Relaxed structures: P21/c La2Si2O7(001) on P42/mnm MgF2(101)

1 cell of La2Si2O7(001) on 2 of MgF2(101), with [100] along [10-1]; the film is strained by +4.9% and +1.3% in the plane and −2.5% along its normal. The learned potential PET-MAD placed the film on the substrate, for up to three pairs of terminations. DFT then relaxed up to 6 Å on each side of the interface, with the rest of the substrate held and the rest of the film rigid, and the same atoms of each slab alone.

The strained slab of P21/c La2Si2O7(001) alone (12 La, 42 O and 12 Si atoms), relaxed in r2SCAN+rVV10:
66
Lattice="0 5.495 0 -9.1727 0 0 0 0 33.6" pbc="T T F"
O -2.785 2.616 6.922
O -3.254 0.181 7.95
La -1.665 4.259 7.921
Si -3.517 1.76 8.086
O -5.04 2.149 8.397
O -6.43 4.978 9.225
O -0.443 0.498 9.318
La -6.976 1.792 9.327
O -2.582 2.283 9.421
O -0.15 3.09 9.624
Si -1.123 1.816 10.002
Si -6.035 4.702 10.752
O -6.69 3.283 11.245
O -4.459 4.792 11.184
O -6.867 0.433 11.515
O -1.123 1.514 11.583
La -9.164 4.716 11.575
O -2.121 4.188 12.449
Si -3.694 4.563 12.618
La -6.463 1.958 13.366
O -4.369 3.332 13.454
O -3.868 0.412 13.57
O -8.433 3.472 13.631
O -8.939 0.544 13.71
La -1.901 1.908 13.819
Si -8.247 4.823 14.544
O -6.687 5.242 14.691
O -5.686 2.372 15.578
La -4.62 4.661 15.628
O -2.285 3.388 15.753
O -2.156 0.497 16.022
O -9.01 4.612 15.972
Si -1.397 4.61 16.427
Si -5.802 2.069 17.161
O -5.046 0.687 17.567
O -7.364 2.07 17.613
O -4.913 3.289 17.837
La -2.581 2.015 17.965
O -1.513 4.312 18.01
O -0.514 1.45 18.908
Si -8.124 1.863 19.043
La -5.305 4.77 19.77
O -7.436 0.643 19.875
O -3.338 0.779 20.019
O -7.925 3.212 19.956
O -2.827 3.352 20.135
La -0.731 4.721 20.223
Si -3.532 2.125 20.943
O -5.104 2.469 21.067
La -7.217 1.972 22.014
O -6.083 5.131 21.999
O -0.35 0.748 22.067
O -0.521 3.394 22.323
O -2.768 1.901 22.381
Si -1.191 1.982 22.815
Si -6.114 4.861 23.584
O -7.105 3.606 23.97
O -6.772 0.709 24.231
O -4.673 4.362 24.19
O -0.806 1.718 24.345
La -0.261 4.889 24.254
O -2.2 4.562 25.171
Si -3.723 4.906 25.518
O -4.021 0.983 25.645
La -5.58 2.42 25.666
O -4.428 4.029 26.68

The interface (64 F, 12 La, 32 Mg, 42 O and 12 Si atoms), relaxed in r2SCAN+rVV10:
162
Lattice="0 5.495 0 -9.1727 0 0 0 0 53.76" pbc="T T F"
F -8.264 2.258 6.727
F -3.678 2.258 6.727
F -7.792 5.004 6.726
F -3.205 5.004 6.726
Mg -9.043 0.723 7.515
Mg -4.457 0.723 7.515
Mg -7.01 3.471 7.514
Mg -2.424 3.471 7.514
F -5.986 1.837 8.181
F -1.399 1.837 8.181
F -5.483 4.585 8.182
F -0.896 4.585 8.182
F -8.271 0.598 9.305
F -3.684 0.598 9.305
F -7.782 3.345 9.305
F -3.196 3.345 9.305
Mg -6.859 1.75 10.015
Mg -2.273 1.75 10.015
Mg -4.607 4.497 10.015
Mg -0.021 4.497 10.015
F -5.982 0.156 10.78
F -1.395 0.156 10.78
F -5.484 2.903 10.78
F -0.897 2.903 10.78
F -7.784 1.682 11.79
F -3.198 1.682 11.79
F -8.268 4.429 11.79
F -3.682 4.429 11.79
Mg -6.88 0.093 12.555
Mg -2.293 0.093 12.555
Mg -4.586 2.84 12.555
Mg 0 2.84 12.555
F -5.491 1.252 13.319
F -0.905 1.252 13.319
F -5.975 3.999 13.319
F -1.388 3.999 13.319
F -7.784 0.015 14.316
F -3.198 0.015 14.316
F -8.268 2.762 14.316
F -3.682 2.762 14.316
Mg -4.586 1.173 15.081
Mg 0 1.173 15.081
Mg -6.88 3.921 15.081
Mg -2.293 3.921 15.081
F -5.975 2.332 15.846
F -1.388 2.332 15.846
F -5.491 5.08 15.846
F -0.905 5.08 15.846
F -8.268 1.095 16.842
F -3.682 1.095 16.842
F -7.784 3.842 16.842
F -3.198 3.842 16.842
Mg -6.88 2.254 17.607
Mg -2.293 2.254 17.607
Mg -4.586 5.001 17.607
Mg 0 5.001 17.607
F -5.975 0.665 18.372
F -1.388 0.665 18.372
F -5.491 3.413 18.372
F -0.905 3.413 18.372
F -7.784 2.175 19.369
F -3.198 2.175 19.369
F -8.268 4.923 19.369
F -3.682 4.923 19.369
Mg -6.88 0.587 20.133
Mg -2.293 0.587 20.133
Mg -4.586 3.334 20.133
Mg 0 3.334 20.133
F -0.877 1.723 20.923
F -5.503 1.753 20.885
F -5.997 4.472 20.9
F -1.389 4.496 20.89
F -7.766 0.498 21.942
F -3.202 0.543 21.887
F -8.274 3.252 21.913
F -3.699 3.276 21.912
Mg -4.649 1.68 22.645
Mg -2.288 4.465 22.63
Mg -9.107 1.666 22.738
Mg -6.894 4.357 22.712
F -5.496 0.044 23.346
F -1.383 2.845 23.351
F -0.87 0.067 23.484
F -6.006 2.789 23.503
F -3.714 1.551 24.373
F -3.17 4.39 24.396
F -7.728 4.324 24.536
F -8.363 1.671 24.637
Mg -2.361 2.711 24.982
Mg -4.705 5.447 25.102
Mg -9.168 5.392 25.275
Mg -6.711 2.779 25.545
F -1.642 1.155 25.947
F -5.785 1.179 25.988
F -1.137 3.798 26.024
F -5.153 3.872 25.995
O -8.316 0.301 27.038
O -7.631 3.283 27.324
La -0.357 2.094 27.739
Si -8.046 4.634 28.126
O -0.352 4.33 28.821
O -6.99 5.053 29.271
O -1.752 1.71 29.549
La -2.644 4.755 29.753
O -4.575 0.599 29.852
O -4.814 3.609 30.142
Si -5.702 4.969 30.253
Si -1.505 1.921 31.143
O -9.096 1.889 31.51
O -2.221 3.305 31.597
O -2.32 0.659 31.788
O -6.107 5.306 31.794
La -4.777 1.955 31.865
O -6.825 2.535 32.875
Si -8.38 2.108 32.98
La -2.022 4.704 33.692
O -9.101 3.331 33.781
O -8.6 0.755 33.896
O -4.498 0.623 34.036
O -3.992 3.19 33.957
La -6.632 4.755 34.145
Si -3.806 1.839 34.871
O -2.246 1.421 35.017
O -1.245 4.29 35.904
La -0.179 2.001 35.954
O -7.017 3.274 36.08
O -6.888 0.67 36.348
O -4.569 2.05 36.298
Si -6.129 2.052 36.753
Si -1.362 4.593 37.488
O -0.605 0.48 37.893
O -2.923 4.592 37.939
O -0.472 3.373 38.163
O -6.245 2.351 38.337
La -7.313 4.647 38.291
O -5.246 5.212 39.234
Si -3.683 4.799 39.369
La -0.864 1.893 40.096
O -2.995 0.524 40.202
O -8.07 0.388 40.345
O -3.484 3.45 40.283
La -5.463 1.941 40.549
O -7.559 3.31 40.461
Si -8.264 4.537 41.27
O -0.663 4.193 41.393
O -1.431 1.45 42.355
La -2.688 4.744 42.379
O -5.133 0.45 42.515
O -5.304 3.307 42.66
O -7.544 4.77 42.727
Si -5.985 4.691 43.166
Si -1.723 1.805 43.916
O -2.72 3.088 44.058
O -2.712 0.601 44.424
La -4.773 1.851 44.466
O -0.327 2.037 44.692
O -5.775 4.863 44.773
O -6.919 2.199 45.486
Si -8.485 1.82 45.937
O -8.565 0.307 46.439
La -7.094 4.318 46.701
O -8.708 2.909 47.108

The strained slab of P21/c La2Si2O7(001) alone (12 La, 42 O and 12 Si atoms), relaxed in r2SCAN+rVV10:
66
Lattice="0 5.495 0 -9.1727 0 0 0 0 33.6" pbc="T T F"
O -7.981 3.701 6.793
La -0.396 2.276 7.244
O -8.031 0.822 7.4
Si -8.188 4.82 7.942
O -0.605 4.509 8.366
O -1.724 1.813 9.164
O -7.191 4.588 9.204
O -4.793 0.529 9.48
La -2.734 4.79 9.471
O -4.803 3.553 9.895
Si -5.803 4.839 10.001
Si -1.511 1.956 10.775
O -9.119 1.86 11.195
O -2.193 3.343 11.276
O -2.374 0.704 11.411
O -6.117 5.233 11.548
La -4.824 1.882 11.561
O -6.852 2.496 12.566
Si -8.411 2.082 12.666
La -2.045 4.68 13.382
O -9.124 3.307 13.471
O -8.623 0.732 13.586
O -4.014 3.166 13.648
O -4.521 0.6 13.726
La -6.655 4.731 13.835
Si -3.829 1.816 14.561
O -2.269 1.397 14.707
La -0.202 1.978 15.645
O -1.268 4.267 15.594
O -7.04 3.251 15.77
O -6.911 0.647 16.038
O -4.592 2.026 15.989
Si -6.152 2.028 16.443
Si -1.384 4.569 17.178
O -0.627 0.457 17.583
O -2.946 4.569 17.629
O -0.495 3.349 17.854
O -6.267 2.327 18.027
La -7.336 4.624 17.981
O -5.269 5.188 18.924
Si -3.706 4.775 19.06
La -0.886 1.869 19.787
O -3.018 0.501 19.892
O -8.092 0.364 20.035
O -3.507 3.427 19.973
La -5.485 1.917 20.239
O -7.582 3.286 20.151
Si -8.286 4.514 20.96
O -0.686 4.17 21.083
O -1.453 1.426 22.045
La -2.711 4.72 22.07
O -5.155 0.426 22.205
O -5.327 3.283 22.351
O -7.566 4.746 22.417
Si -6.008 4.668 22.856
Si -1.746 1.781 23.607
O -2.743 3.064 23.748
O -2.734 0.577 24.114
La -4.796 1.828 24.156
O -0.349 2.013 24.382
O -5.797 4.839 24.463
O -6.941 2.176 25.176
Si -8.508 1.796 25.627
O -8.587 0.283 26.129
La -7.117 4.295 26.391
O -8.73 2.886 26.798
